Relaxed structures: P4/mmm CoPt(001) on Fm-3m MnS(100)

4 cells of CoPt(001) on 1 of MnS(100), with [110] along [011]; the film is strained by −3.5% and −3.9% in the plane and +4.1% along its normal. The learned potential PET-MAD placed the film on the substrate, for up to three pairs of terminations. DFT then relaxed up to 6 Å on each side of the interface, with the rest of the substrate held and the rest of the film rigid, and the same atoms of each slab alone.

The slab of Fm-3m MnS(100) alone (14 Mn and 14 S atoms), relaxed in r2SCAN+rVV10:
28
Lattice="3.646 0 0 0 7.261 0 0 0 28.8" pbc="T T F"
S 1.822 1.75 6.552
S 1.822 5.382 6.552
Mn 3.644 3.568 6.739
Mn 3.644 7.199 6.737
Mn 1.822 1.754 9.171
Mn 1.822 5.384 9.171
S 3.646 3.567 9.255
S 0 7.198 9.253
S 1.823 1.753 11.827
Mn 0 3.568 11.827
S 1.823 5.383 11.827
Mn 0 7.199 11.827
Mn 1.823 1.768 14.4
S 0 3.584 14.4
Mn 1.823 5.399 14.4
S 0 7.214 14.4
S 1.823 1.784 16.973
Mn 0 3.599 16.973
S 1.823 5.415 16.973
Mn 0 7.23 16.973
S 0.001 3.583 19.536
S 0.001 7.214 19.536
Mn 1.824 1.754 19.632
Mn 1.824 5.385 19.632
Mn 0.003 0.009 22.012
Mn 0.003 3.639 22.012
S 1.825 1.796 22.217
S 1.826 5.427 22.217

The strained slab of P4/mmm CoPt(001) alone (16 Co and 16 Pt atoms), relaxed in r2SCAN+rVV10:
32
Lattice="3.646 0 0 0 7.261 0 0 0 26.88" pbc="T T F"
Co 0.016 1.768 6.726
Co 1.839 3.622 6.699
Co 0.017 5.398 6.701
Co 1.839 7.175 6.699
Pt 1.839 1.768 8.61
Pt 0.016 3.583 8.601
Pt 1.839 5.398 8.625
Pt 0.016 7.213 8.601
Co 0.016 1.768 10.545
Co 1.839 3.581 10.538
Co 1.839 7.216 10.538
Co 0.016 5.399 10.559
Pt 1.839 1.768 12.474
Pt 0.016 3.584 12.474
Pt 1.839 5.399 12.474
Pt 0.016 7.214 12.474
Co 0.016 1.768 14.406
Co 1.839 3.584 14.406
Co 0.016 5.399 14.406
Co 1.839 7.214 14.406
Pt 1.839 1.768 16.337
Pt 0.016 3.584 16.337
Pt 1.839 5.399 16.337
Pt 0.016 7.214 16.337
Co 0.016 1.768 18.269
Co 1.839 3.584 18.269
Co 0.016 5.399 18.269
Co 1.839 7.214 18.269
Pt 1.839 1.768 20.2
Pt 0.016 3.584 20.2
Pt 1.839 5.399 20.2
Pt 0.016 7.214 20.2

The interface (16 Co, 14 Mn, 16 Pt and 14 S atoms), relaxed in r2SCAN+rVV10:
60
Lattice="3.646 0 0 0 7.261 0 0 0 44.8" pbc="T T F"
S 1.822 1.75 6.553
S 1.822 5.382 6.553
Mn 3.644 3.568 6.74
Mn 3.644 7.199 6.738
Mn 1.822 1.754 9.172
Mn 1.822 5.384 9.172
S 3.646 3.567 9.256
S 0 7.198 9.254
S 1.823 1.753 11.828
Mn 0 3.568 11.828
S 1.823 5.383 11.828
Mn 0 7.199 11.828
Mn 1.823 1.768 14.401
S 0 3.584 14.401
Mn 1.823 5.399 14.401
S 0 7.214 14.401
S 1.823 1.784 16.974
Mn 0 3.599 16.974
S 1.823 5.415 16.974
Mn 0 7.23 16.974
Mn 1.826 1.768 19.575
S 0.003 3.595 19.562
Mn 1.826 5.411 19.576
S 0.003 7.224 19.573
S 1.828 1.817 22.147
Mn 0.005 3.628 22.13
Mn 0.005 0.009 22.195
S 1.828 5.423 22.16
Pt 1.828 5.431 24.643
Pt 1.828 1.788 24.67
Pt 0.005 3.61 24.779
Pt 0.005 7.241 24.84
Co 0.005 1.803 26.608
Co 1.828 3.612 26.595
Co 0.005 5.42 26.607
Co 1.828 7.236 26.619
Pt 1.828 1.798 28.54
Pt 0.005 3.611 28.545
Pt 1.828 5.424 28.537
Pt 0.005 7.241 28.554
Co 0.005 1.796 30.463
Co 1.828 3.611 30.463
Co 0.005 5.426 30.463
Co 1.828 7.242 30.463
Pt 1.828 1.796 32.395
Pt 0.005 3.611 32.395
Pt 1.828 5.426 32.395
Pt 0.005 7.242 32.395
Co 0.005 1.796 34.326
Co 1.828 3.611 34.326
Co 0.005 5.426 34.326
Co 1.828 7.242 34.326
Pt 1.828 1.796 36.258
Pt 0.005 3.611 36.258
Pt 1.828 5.426 36.258
Pt 0.005 7.242 36.258
Co 0.005 1.796 38.189
Co 1.828 3.611 38.189
Co 0.005 5.426 38.189
Co 1.828 7.242 38.189

The strained slab of P4/mmm CoPt(001) alone (16 Co and 16 Pt atoms), relaxed in r2SCAN+rVV10:
32
Lattice="3.646 0 0 0 7.261 0 0 0 26.88" pbc="T T F"
Pt 1.826 1.797 6.741
Pt 0.003 3.612 6.741
Pt 1.826 5.427 6.741
Pt 0.003 7.242 6.742
Co 0.003 1.798 8.604
Co 1.826 3.612 8.604
Co 0.003 5.426 8.604
Co 1.826 7.242 8.604
Pt 1.825 1.796 10.555
Pt 0.002 3.612 10.556
Pt 1.825 5.428 10.555
Pt 0.002 7.242 10.555
Co 0.002 1.797 12.474
Co 1.825 3.612 12.474
Co 0.002 5.427 12.474
Co 1.825 7.242 12.474
Pt 1.825 1.797 14.406
Pt 0.002 3.612 14.406
Pt 1.825 5.427 14.406
Pt 0.002 7.242 14.406
Co 0.002 1.797 16.337
Co 1.825 3.612 16.337
Co 0.002 5.427 16.337
Co 1.825 7.242 16.337
Pt 1.825 1.797 18.269
Pt 0.002 3.612 18.269
Pt 1.825 5.427 18.269
Pt 0.002 7.242 18.269
Co 0.002 1.797 20.2
Co 1.825 3.612 20.2
Co 0.002 5.427 20.2
Co 1.825 7.242 20.2
